Relaxed structures from a DFT study of cyclo[CCHCHCHCH] adsorbed on Si-terminated IrSi(011) (axes b < a < c)

They can include metastable forms and reference structures, such as a clean host or a free molecule. Learned potentials proposed many of the starting structures, and made any amorphous part.

A slab (C5H4Ir48Si48), relaxed in rev-vdW-DF2 with the first 48 atoms held:
105
Lattice="13.176 0 0 -5.5698 11.9409 0 0 0 25" pbc="T T F"
Si 6.923 2.416 6
Si -0.296 2.818 6
Si 2.237 5.401 6
Si 8.194 5.803 6
Si -2.449 8.386 6
Si 3.507 8.788 6
Si 6.04 11.371 6
Si -1.179 11.774 6
Ir 0.398 0.6 6.788
Ir 4.62 2.107 6.788
Ir 8.888 3.585 6.788
Ir -0.066 5.092 6.788
Ir 4.201 6.571 6.788
Ir 8.423 8.078 6.788
Ir -0.485 9.556 6.788
Ir 3.737 11.063 6.788
Ir 6.696 0.194 7.05
Ir 10.963 1.672 7.05
Ir 2.009 3.179 7.05
Ir 6.277 4.657 7.05
Ir -2.677 6.164 7.05
Ir 1.59 7.643 7.05
Ir 5.812 9.15 7.05
Ir -3.096 10.628 7.05
Si 2.703 0.961 7.837
Si 8.66 1.364 7.837
Si 11.193 3.947 7.837
Si 3.973 4.349 7.837
Si 6.506 6.932 7.837
Si -0.713 7.334 7.837
Si 1.82 9.917 7.837
Si 7.777 10.319 7.837
Si 12.434 0.724 8.916
Si 5.215 1.126 8.916
Si 7.747 3.709 8.916
Si 0.528 4.111 8.916
Si 3.061 6.694 8.916
Si 9.018 7.096 8.916
Si -1.625 9.68 8.916
Si 4.331 10.082 8.916
Ir 10.131 0.415 9.704
Ir 1.222 1.894 9.704
Ir 5.444 3.401 9.704
Ir 9.712 4.879 9.704
Ir 0.758 6.386 9.704
Ir 5.025 7.864 9.704
Ir -3.929 9.371 9.704
Ir 0.339 10.849 9.704
Ir 7.519 1.49 9.922
Ir -1.377 2.982 9.917
Ir 2.832 4.481 9.912
Ir 7.116 5.958 9.905
Ir 2.452 8.953 9.859
Ir 6.635 10.455 9.912
Ir -2.258 11.929 9.899
Ir -1.843 7.497 9.984
Si 0.172 8.649 10.621
Si 3.514 2.26 10.731
Si 9.507 2.642 10.737
Si 4.822 5.628 10.71
Si 7.296 8.235 10.734
Si -4.569 11.618 10.717
Si -1.18 5.243 10.777
Si 2.609 11.22 10.764
Si 0.074 2.12 11.889
Si 6.126 2.406 11.89
Si 8.585 5.069 11.892
Si 1.401 5.414 11.914
Si 3.914 8.063 11.86
Si -3.328 8.377 11.867
Si -0.768 11.009 11.888
Si 5.22 11.413 11.888
Ir 1.588 7.754 12.331
Ir 6.266 4.771 12.54
Ir -3.127 10.748 12.492
Ir 6.811 0.181 12.644
Ir 10.953 1.809 12.589
Ir 2.15 3.215 12.575
Ir -2.561 6.171 12.604
Ir -1.091 8.699 12.609
Ir 5.938 9.199 12.589
Ir 4.174 1.267 12.781
Ir 8.346 2.814 12.778
Ir -0.498 4.309 12.84
Ir 3.664 5.809 12.754
Ir 7.955 7.258 12.793
Ir 3.29 10.224 12.798
Ir 7.463 11.797 12.78
Si 9.067 0.575 13.421
Si 1.837 1.001 13.384
Si 4.397 3.565 13.39
Si 10.314 3.986 13.444
Si 5.624 6.967 13.405
Si 8.176 9.559 13.403
Si 0.98 9.821 13.509
Si -0.268 6.618 13.556
C -0.236 8.999 14.722
H -1.889 10.433 15.087
C -0.024 7.591 15.296
C -1.448 9.458 15.291
H 0.986 7.316 15.629
C -1.119 7.407 16.235
C -1.973 8.487 16.19
H -2.91 8.585 16.738
H -1.249 6.516 16.849

A slab (C5H4Ir48Si48), relaxed in rev-vdW-DF2 with the first 48 atoms held:
105
Lattice="13.176 0 0 -5.5698 11.9409 0 0 0 25" pbc="T T F"
Si 6.923 2.416 6
Si -0.296 2.818 6
Si 2.237 5.401 6
Si 8.194 5.803 6
Si -2.449 8.386 6
Si 3.507 8.788 6
Si 6.04 11.371 6
Si -1.179 11.774 6
Ir 0.398 0.6 6.788
Ir 4.62 2.107 6.788
Ir 8.888 3.585 6.788
Ir -0.066 5.092 6.788
Ir 4.201 6.571 6.788
Ir 8.423 8.078 6.788
Ir -0.485 9.556 6.788
Ir 3.737 11.063 6.788
Ir 6.696 0.194 7.05
Ir 10.963 1.672 7.05
Ir 2.009 3.179 7.05
Ir 6.277 4.657 7.05
Ir -2.677 6.164 7.05
Ir 1.59 7.643 7.05
Ir 5.812 9.15 7.05
Ir -3.096 10.628 7.05
Si 2.703 0.961 7.837
Si 8.66 1.364 7.837
Si 11.193 3.947 7.837
Si 3.973 4.349 7.837
Si 6.506 6.932 7.837
Si -0.713 7.334 7.837
Si 1.82 9.917 7.837
Si 7.777 10.319 7.837
Si 12.434 0.724 8.916
Si 5.215 1.126 8.916
Si 7.747 3.709 8.916
Si 0.528 4.111 8.916
Si 3.061 6.694 8.916
Si 9.018 7.096 8.916
Si -1.625 9.68 8.916
Si 4.331 10.082 8.916
Ir 10.131 0.415 9.704
Ir 1.222 1.894 9.704
Ir 5.444 3.401 9.704
Ir 9.712 4.879 9.704
Ir 0.758 6.386 9.704
Ir 5.025 7.864 9.704
Ir -3.929 9.371 9.704
Ir 0.339 10.849 9.704
Ir 7.52 1.505 9.905
Ir -1.378 2.969 9.913
Ir 2.843 4.49 9.917
Ir -1.853 7.474 9.899
Ir 2.422 8.938 9.912
Ir 6.635 10.484 9.858
Ir -2.27 11.922 9.922
Ir 7.131 5.977 9.984
Si 7.325 8.289 10.622
Si 3.503 2.269 10.736
Si 9.507 2.631 10.735
Si -1.159 5.249 10.718
Si 0.12 8.618 10.731
Si 2.62 11.227 10.71
Si 4.809 5.625 10.777
Si -4.553 11.585 10.763
Si 0.087 2.092 11.887
Si 6.092 2.46 11.892
Si 8.556 5.005 11.868
Si 1.446 5.441 11.889
Si 3.871 8.036 11.913
Si -3.317 8.434 11.889
Si -0.851 11.046 11.889
Si 5.21 11.434 11.86
Ir 5.912 9.196 12.329
Ir 6.802 0.233 12.539
Ir -2.557 6.188 12.495
Ir 10.954 1.807 12.589
Ir 2.136 3.228 12.587
Ir 6.232 4.766 12.607
Ir 7.9 7.167 12.613
Ir 1.562 7.785 12.574
Ir -3.158 10.727 12.643
Ir 4.15 1.29 12.778
Ir 8.342 2.815 12.793
Ir -0.513 4.287 12.78
Ir 3.672 5.848 12.838
Ir -1.059 8.796 12.78
Ir 3.273 10.254 12.753
Ir 7.432 11.781 12.797
Si 9.063 0.579 13.405
Si 1.816 0.997 13.42
Si 4.379 3.569 13.444
Si 10.333 3.988 13.404
Si -0.313 6.566 13.385
Si 0.929 9.97 13.39
Si 8.044 9.518 13.508
Si 5.666 7.033 13.554
C 7.802 8.074 14.725
H 9.793 7.173 15.112
C 8.722 7.172 15.313
C 6.431 7.685 15.294
H 5.753 8.491 15.607
C 8.052 6.302 16.218
C 6.713 6.627 16.25
H 8.528 5.499 16.78
H 5.953 6.146 16.864

A slab (C5H4Ir48Si48), relaxed in rev-vdW-DF2 with the first 48 atoms held:
105
Lattice="13.176 0 0 -5.5698 11.9409 0 0 0 25" pbc="T T F"
Si 6.923 2.416 6
Si -0.296 2.818 6
Si 2.237 5.401 6
Si 8.194 5.803 6
Si -2.449 8.386 6
Si 3.507 8.788 6
Si 6.04 11.371 6
Si -1.179 11.774 6
Ir 0.398 0.6 6.788
Ir 4.62 2.107 6.788
Ir 8.888 3.585 6.788
Ir -0.066 5.092 6.788
Ir 4.201 6.571 6.788
Ir 8.423 8.078 6.788
Ir -0.485 9.556 6.788
Ir 3.737 11.063 6.788
Ir 6.696 0.194 7.05
Ir 10.963 1.672 7.05
Ir 2.009 3.179 7.05
Ir 6.277 4.657 7.05
Ir -2.677 6.164 7.05
Ir 1.59 7.643 7.05
Ir 5.812 9.15 7.05
Ir -3.096 10.628 7.05
Si 2.703 0.961 7.837
Si 8.66 1.364 7.837
Si 11.193 3.947 7.837
Si 3.973 4.349 7.837
Si 6.506 6.932 7.837
Si -0.713 7.334 7.837
Si 1.82 9.917 7.837
Si 7.777 10.319 7.837
Si 12.434 0.724 8.916
Si 5.215 1.126 8.916
Si 7.747 3.709 8.916
Si 0.528 4.111 8.916
Si 3.061 6.694 8.916
Si 9.018 7.096 8.916
Si -1.625 9.68 8.916
Si 4.331 10.082 8.916
Ir 10.131 0.415 9.704
Ir 1.222 1.894 9.704
Ir 5.444 3.401 9.704
Ir 9.712 4.879 9.704
Ir 0.758 6.386 9.704
Ir 5.025 7.864 9.704
Ir -3.929 9.371 9.704
Ir 0.339 10.849 9.704
Ir 7.522 1.498 9.914
Ir -1.376 2.974 9.906
Ir 2.833 4.482 9.911
Ir 7.117 5.966 9.907
Ir -1.852 7.473 9.908
Ir 2.429 8.949 9.912
Ir -2.253 11.933 9.896
Ir 6.639 10.454 9.951
Si 3.51 2.269 10.745
Si 9.503 2.652 10.727
Si -1.183 5.255 10.736
Si 4.823 5.636 10.704
Si 7.327 8.237 10.748
Si 0.127 8.623 10.73
Si 2.625 11.223 10.747
Si -4.526 11.602 10.703
Si 0.106 2.14 11.877
Si 6.129 2.461 11.883
Si 8.581 5.113 11.879
Si 1.409 5.449 11.869
Si 3.91 8.075 11.892
Si -3.271 8.46 11.898
Si -0.755 11.089 11.873
Si 5.228 11.41 11.87
Ir 6.266 4.801 12.527
Ir -3.05 10.817 12.545
Ir 6.848 0.266 12.609
Ir 10.974 1.821 12.556
Ir 2.145 3.244 12.598
Ir -2.545 6.247 12.576
Ir 1.589 7.796 12.559
Ir 5.932 9.196 12.618
Ir 3.641 5.809 12.72
Ir 7.469 11.797 12.716
Ir 4.192 1.328 12.799
Ir 8.372 2.86 12.785
Ir -0.512 4.316 12.803
Ir 7.954 7.282 12.807
Ir -1.016 8.836 12.789
Ir 3.296 10.277 12.81
Si 9.1 0.623 13.414
Si 1.835 1.025 13.401
Si 4.409 3.605 13.414
Si 10.337 4.024 13.403
Si -0.291 6.603 13.409
Si 0.962 9.984 13.415
Si 5.589 6.909 13.515
Si 8.308 9.671 13.486
C 6.125 8.934 14.8
C 7.605 8.698 14.877
H 5.754 9.868 15.242
C 5.545 7.645 15.364
C 7.856 7.561 15.703
H 4.53 7.625 15.773
C 6.642 6.977 16.04
H 8.842 7.177 15.958
H 6.533 6.057 16.615

A slab (C5H4Ir48Si48), relaxed in rev-vdW-DF2 with the first 48 atoms held:
105
Lattice="13.176 0 0 -5.5698 11.9409 0 0 0 25" pbc="T T F"
Si 6.923 2.416 6
Si -0.296 2.818 6
Si 2.237 5.401 6
Si 8.194 5.803 6
Si -2.449 8.386 6
Si 3.507 8.788 6
Si 6.04 11.371 6
Si -1.179 11.774 6
Ir 0.398 0.6 6.788
Ir 4.62 2.107 6.788
Ir 8.888 3.585 6.788
Ir -0.066 5.092 6.788
Ir 4.201 6.571 6.788
Ir 8.423 8.078 6.788
Ir -0.485 9.556 6.788
Ir 3.737 11.063 6.788
Ir 6.696 0.194 7.05
Ir 10.963 1.672 7.05
Ir 2.009 3.179 7.05
Ir 6.277 4.657 7.05
Ir -2.677 6.164 7.05
Ir 1.59 7.643 7.05
Ir 5.812 9.15 7.05
Ir -3.096 10.628 7.05
Si 2.703 0.961 7.837
Si 8.66 1.364 7.837
Si 11.193 3.947 7.837
Si 3.973 4.349 7.837
Si 6.506 6.932 7.837
Si -0.713 7.334 7.837
Si 1.82 9.917 7.837
Si 7.777 10.319 7.837
Si 12.434 0.724 8.916
Si 5.215 1.126 8.916
Si 7.747 3.709 8.916
Si 0.528 4.111 8.916
Si 3.061 6.694 8.916
Si 9.018 7.096 8.916
Si -1.625 9.68 8.916
Si 4.331 10.082 8.916
Ir 10.131 0.415 9.704
Ir 1.222 1.894 9.704
Ir 5.444 3.401 9.704
Ir 9.712 4.879 9.704
Ir 0.758 6.386 9.704
Ir 5.025 7.864 9.704
Ir -3.929 9.371 9.704
Ir 0.339 10.849 9.704
Ir 7.523 1.5 9.91
Ir -1.378 2.971 9.899
Ir 2.835 4.488 9.914
Ir 7.119 5.964 9.908
Ir 2.434 8.947 9.905
Ir 6.639 10.456 9.912
Ir -2.258 11.931 9.908
Ir -1.851 7.471 9.955
Si 3.508 2.27 10.741
Si 9.502 2.656 10.723
Si -1.173 5.255 10.738
Si 4.819 5.638 10.731
Si 7.314 8.24 10.738
Si 0.169 8.61 10.71
Si 2.63 11.225 10.748
Si -4.553 11.606 10.734
Si 0.106 2.128 11.87
Si 6.118 2.475 11.873
Si 8.644 5.101 11.913
Si 1.428 5.481 11.895
Si 3.911 8.105 11.882
Si -3.25 8.448 11.867
Si -0.772 11.104 11.879
Si 5.247 11.42 11.881
Ir 10.965 1.829 12.528
Ir 6.848 0.273 12.596
Ir 2.16 3.264 12.582
Ir 6.299 4.82 12.557
Ir 1.606 7.809 12.579
Ir 5.967 9.222 12.596
Ir -3.083 10.794 12.572
Ir -0.496 4.316 12.741
Ir -2.517 6.265 12.661
Ir -1.005 8.835 12.706
Ir 4.192 1.339 12.807
Ir 8.351 2.851 12.763
Ir 3.685 5.853 12.792
Ir 7.997 7.3 12.794
Ir 3.314 10.291 12.807
Ir 7.487 11.827 12.791
Si 9.106 0.633 13.42
Si 1.855 1.048 13.406
Si 4.414 3.625 13.408
Si 5.659 7.004 13.408
Si 8.216 9.589 13.409
Si 0.959 9.988 13.404
Si -0.247 6.623 13.545
Si 10.317 3.931 13.551
C -2.39 6.222 14.915
C 10.819 4.772 15.136
H 9.875 6.801 15.109
C -1.092 6.722 15.485
H -0.954 7.758 15.807
C -1.22 4.45 15.905
H -0.899 3.438 16.15
C -0.498 5.618 16.173
H 0.444 5.671 16.72

A slab (C5H4Ir48Si48), relaxed in rev-vdW-DF2 with the first 48 atoms held:
105
Lattice="13.176 0 0 -5.5698 11.9409 0 0 0 25" pbc="T T F"
Si 6.923 2.416 6
Si -0.296 2.818 6
Si 2.237 5.401 6
Si 8.194 5.803 6
Si -2.449 8.386 6
Si 3.507 8.788 6
Si 6.04 11.371 6
Si -1.179 11.774 6
Ir 0.398 0.6 6.788
Ir 4.62 2.107 6.788
Ir 8.888 3.585 6.788
Ir -0.066 5.092 6.788
Ir 4.201 6.571 6.788
Ir 8.423 8.078 6.788
Ir -0.485 9.556 6.788
Ir 3.737 11.063 6.788
Ir 6.696 0.194 7.05
Ir 10.963 1.672 7.05
Ir 2.009 3.179 7.05
Ir 6.277 4.657 7.05
Ir -2.677 6.164 7.05
Ir 1.59 7.643 7.05
Ir 5.812 9.15 7.05
Ir -3.096 10.628 7.05
Si 2.703 0.961 7.837
Si 8.66 1.364 7.837
Si 11.193 3.947 7.837
Si 3.973 4.349 7.837
Si 6.506 6.932 7.837
Si -0.713 7.334 7.837
Si 1.82 9.917 7.837
Si 7.777 10.319 7.837
Si 12.434 0.724 8.916
Si 5.215 1.126 8.916
Si 7.747 3.709 8.916
Si 0.528 4.111 8.916
Si 3.061 6.694 8.916
Si 9.018 7.096 8.916
Si -1.625 9.68 8.916
Si 4.331 10.082 8.916
Ir 10.131 0.415 9.704
Ir 1.222 1.894 9.704
Ir 5.444 3.401 9.704
Ir 9.712 4.879 9.704
Ir 0.758 6.386 9.704
Ir 5.025 7.864 9.704
Ir -3.929 9.371 9.704
Ir 0.339 10.849 9.704
Ir 7.523 1.505 9.9
Ir -1.38 2.977 9.913
Ir 2.832 4.487 9.908
Ir 7.11 5.955 9.913
Ir 2.443 8.945 9.894
Ir 6.635 10.456 9.908
Ir -2.261 11.924 9.907
Ir -1.83 7.51 9.97
Si 3.51 2.265 10.723
Si 9.501 2.644 10.737
Si -1.175 5.251 10.73
Si 4.815 5.628 10.726
Si 7.3 8.237 10.726
Si 0.184 8.627 10.685
Si 2.623 11.231 10.711
Si -4.561 11.602 10.728
Si 0.077 2.08 11.872
Si 6.104 2.453 11.871
Si 8.548 5.064 11.883
Si 1.389 5.445 11.912
Si 3.879 8.055 11.873
Si -3.323 8.393 11.867
Si -0.803 11.006 11.899
Si 5.229 11.418 11.881
Ir 6.813 0.226 12.524
Ir -2.576 6.161 12.535
Ir 1.558 7.791 12.493
Ir 10.941 1.807 12.577
Ir 2.133 3.221 12.557
Ir 6.248 4.788 12.577
Ir 5.928 9.196 12.565
Ir -3.127 10.751 12.553
Ir -1.107 8.701 12.683
Ir 3.283 10.244 12.742
Ir 4.169 1.282 12.77
Ir 8.329 2.824 12.781
Ir -0.525 4.255 12.767
Ir 3.643 5.816 12.767
Ir 7.948 7.263 12.781
Ir 7.461 11.793 12.785
Si 9.052 0.579 13.397
Si 1.84 1.007 13.397
Si 4.377 3.568 13.402
Si 10.303 3.991 13.428
Si 5.612 6.981 13.414
Si 8.172 9.549 13.414
Si 0.982 9.96 13.476
Si -0.354 6.486 13.553
C -0.717 8.764 14.849
C 0.01 7.484 15.076
H -1.764 8.829 15.181
C 0.231 9.814 15.373
H -0.13 10.804 15.671
C 1.111 7.733 15.923
H 1.832 6.982 16.245
C 1.21 9.1 16.159
H 1.993 9.584 16.745
